Relaxed surfaces of CuS (Cm)

Miller indices refer to the conventional cell with roughly a = 6.6 Å, b = 3.8 Å, c = 8.4 Å, beta = 104.3°. A slab's termination, or an adsorbate's site, needn't be the most stable one. Unless it was free, the lattice is the bulk crystal's, which may come from another functional.

A (001) slab (3 Cu and 3 S atoms), relaxed in RPBE with the first 3 atoms held:
6
Lattice="3.8531 0 0 -1.9268 3.3368 0 0 0 20.1214" pbc="T T F"
Cu -1.71 3.211 6.217
S 0.217 2.099 6.459
S 0.216 2.1 8.672
Cu 2.143 0.987 9.486
S 2.143 0.987 11.783
Cu -1.71 3.212 11.857

A (001) slab with O added as an adsorbate (9 Cu, 1 O and 9 S atoms), relaxed in RPBE with the first 9 atoms held:
19
Lattice="-0.0004 6.6735 0 -5.7795 -3.3368 0 0 0 20.1214" pbc="T T F"
Cu -3.636 -0.125 5.801
Cu -5.563 3.212 5.801
Cu -1.71 3.212 5.801
S -5.563 0.987 5.906
S -1.71 0.987 5.906
S -3.637 4.324 5.906
Cu -5.563 0.987 8.229
Cu -1.71 0.987 8.229
Cu -3.637 4.324 8.229
S -5.47 -1.184 9.067
S -3.73 2.153 9.067
S -1.71 5.329 9.067
S -5.223 -1.041 11.183
S -3.977 2.296 11.182
S -1.71 5.044 11.183
Cu -3.318 0.058 11.631
Cu -0.102 0.059 11.631
Cu -1.71 2.845 11.631
O -1.71 0.987 12.192

A (001) slab with O added as an adsorbate (9 Cu, 1 O and 9 S atoms), relaxed in RPBE with the first 9 atoms held:
19
Lattice="-0.0004 6.6735 0 -5.7795 -3.3368 0 0 0 20.1214" pbc="T T F"
Cu -3.636 -0.125 5.801
Cu -5.563 3.212 5.801
Cu -1.71 3.212 5.801
S -5.563 0.987 5.906
S -1.71 0.987 5.906
S -3.637 4.324 5.906
Cu -5.563 0.987 8.229
Cu -1.71 0.987 8.229
Cu -3.637 4.324 8.229
S -3.661 2.092 8.992
S -1.716 5.457 8.988
S -5.63 -1.194 9.145
Cu -1.167 2.856 10.937
S -3.474 2.009 11.133
S -1.575 5.304 11.127
Cu -3.558 -0.279 11.544
Cu -5.415 3.169 11.557
S -5.359 -1.386 12.312
O -5.741 -1.165 13.771

A (001) slab with O added as an adsorbate (9 Cu, 1 O and 9 S atoms), relaxed in RPBE with the first 9 atoms held:
19
Lattice="-0.0004 6.6735 0 -5.7795 -3.3368 0 0 0 20.1214" pbc="T T F"
Cu -3.636 -0.125 5.801
Cu -5.563 3.212 5.801
Cu -1.71 3.212 5.801
S -5.563 0.987 5.906
S -1.71 0.987 5.906
S -3.637 4.324 5.906
Cu -5.563 0.987 8.229
Cu -1.71 0.987 8.229
Cu -3.637 4.324 8.229
S -5.56 -1.224 8.941
S -3.639 2.113 8.941
S -1.71 5.421 9.205
S -5.528 -1.226 11.099
S -3.672 2.111 11.099
Cu -3.681 -0.063 11.441
Cu -5.518 3.274 11.441
S -1.71 -0.963 11.691
Cu -1.71 2.843 11.729
O -1.71 4.535 12.735

A (001) slab (9 Cu and 9 S atoms), relaxed in RPBE with the first 9 atoms held:
18
Lattice="-0.0004 6.6735 0 -5.7795 -3.3368 0 0 0 20.1214" pbc="T T F"
Cu -3.636 -0.125 5.801
Cu -5.563 3.212 5.801
Cu -1.71 3.212 5.801
S -5.563 0.987 5.906
S -1.71 0.987 5.906
S -3.637 4.324 5.906
Cu -5.563 0.987 8.229
Cu -1.71 0.987 8.229
Cu -3.637 4.324 8.229
S -5.647 -1.187 9.024
S -3.649 2.084 8.986
S -1.703 5.451 8.983
Cu -1.031 2.786 11.008
S -3.405 1.939 11.101
S -1.474 5.288 11.096
Cu -3.503 -0.344 11.589
Cu -5.326 3.167 11.599
S -5.273 -1.428 12.359
